Relaxed surfaces of KTlSc4Te8 (C2/m)

Miller indices refer to the conventional cell with roughly a = 13.6 Å, b = 8.0 Å, c = 8.9 Å, beta = 105.7°. A slab's termination, or an adsorbate's site, needn't be the most stable one. Unless it was free, the lattice is the bulk crystal's, which may come from another functional.

A (001) slab (4 K, 16 Sc, 32 Te and 4 Tl atoms), relaxed in PBEsol:
56
Lattice="7.9853 0 0 0 13.6293 0 0 0 32.6535" pbc="T T F"
K 3.993 7.937 8.026
Tl 3.993 1.174 8.233
Te 0 3.484 10.252
Te 3.993 3.558 10.252
Te 1.921 6.857 10.35
Te 6.065 6.857 10.35
Te 0 10.19 10.321
Te 1.941 13.618 10.258
Te 6.044 13.618 10.258
Te 3.993 10.281 10.353
Sc 1.99 2.317 11.974
Sc 5.996 2.317 11.974
Sc 3.993 12.586 12.021
Sc 0 5.688 12.114
Sc 3.993 5.776 12.068
Sc 1.987 9.136 12.134
Sc 5.998 9.136 12.134
Sc 0 12.495 12.054
Te 0 1.174 13.746
Te 3.993 1.229 13.762
Te 2.045 4.568 13.799
Te 5.941 4.568 13.799
Te 1.999 11.478 13.819
Te 5.987 11.478 13.819
Te 0 7.963 13.888
Te 3.993 7.976 13.859
K 0 3.455 16.304
Tl 0 10.311 16.274
K 3.993 10.326 16.35
Tl 3.993 3.47 16.38
Te 1.994 2.303 18.834
Te 5.992 2.303 18.834
Te 0 5.805 18.794
Te 3.993 5.817 18.765
Te 1.948 9.213 18.855
Te 6.037 9.213 18.855
Te 0 12.551 18.892
Te 3.993 12.607 18.908
Sc 2.006 4.645 20.519
Sc 5.98 4.645 20.519
Sc 3.993 8.093 20.54
Sc 0 1.195 20.632
Sc 3.993 1.285 20.599
Sc 0 8.005 20.585
Sc 2.003 11.464 20.68
Sc 5.982 11.464 20.68
Te 0 3.5 22.3
Te 3.993 3.59 22.333
Te 2.072 6.924 22.304
Te 5.913 6.924 22.304
Te 2.051 0.162 22.395
Te 5.934 0.162 22.395
Te 0 10.223 22.402
Te 3.993 10.297 22.402
Tl 0 12.607 24.421
K 0 5.843 24.627

A (001) slab (2 K, 8 Sc, 16 Te and 2 Tl atoms), relaxed in PBEsol with the first 10 atoms held:
28
Lattice="7.8982 0 0 3.8614 6.8899 0 0 0 30.1584" pbc="T T F"
Sc 0.938 0.55 12.035
Sc 4.884 0.552 12.053
Sc 2.869 3.99 12.053
Sc 6.815 3.993 12.071
Te 4.852 2.843 13.832
Te 8.797 2.805 13.807
Te 6.748 6.302 13.807
Te 10.759 6.304 13.797
Tl 2.875 1.684 16.327
K 8.754 5.129 16.327
K 10.719 6.28 8.01
Tl 4.857 2.845 8.3
Te 2.862 1.677 10.271
Te 6.891 1.732 10.289
Te 8.745 5.123 10.309
Te 4.879 5.164 10.289
Te 0.879 0.515 18.749
Te 4.852 0.568 18.797
Te 6.726 3.941 18.783
Te 2.868 3.955 18.797
Sc 8.746 2.811 20.532
Sc 6.728 6.256 20.532
Sc 4.813 2.82 20.597
Sc 10.693 6.265 20.552
Te 2.815 1.649 22.316
Te 6.809 1.647 22.332
Te 4.766 5.134 22.332
Te 8.717 5.107 22.303
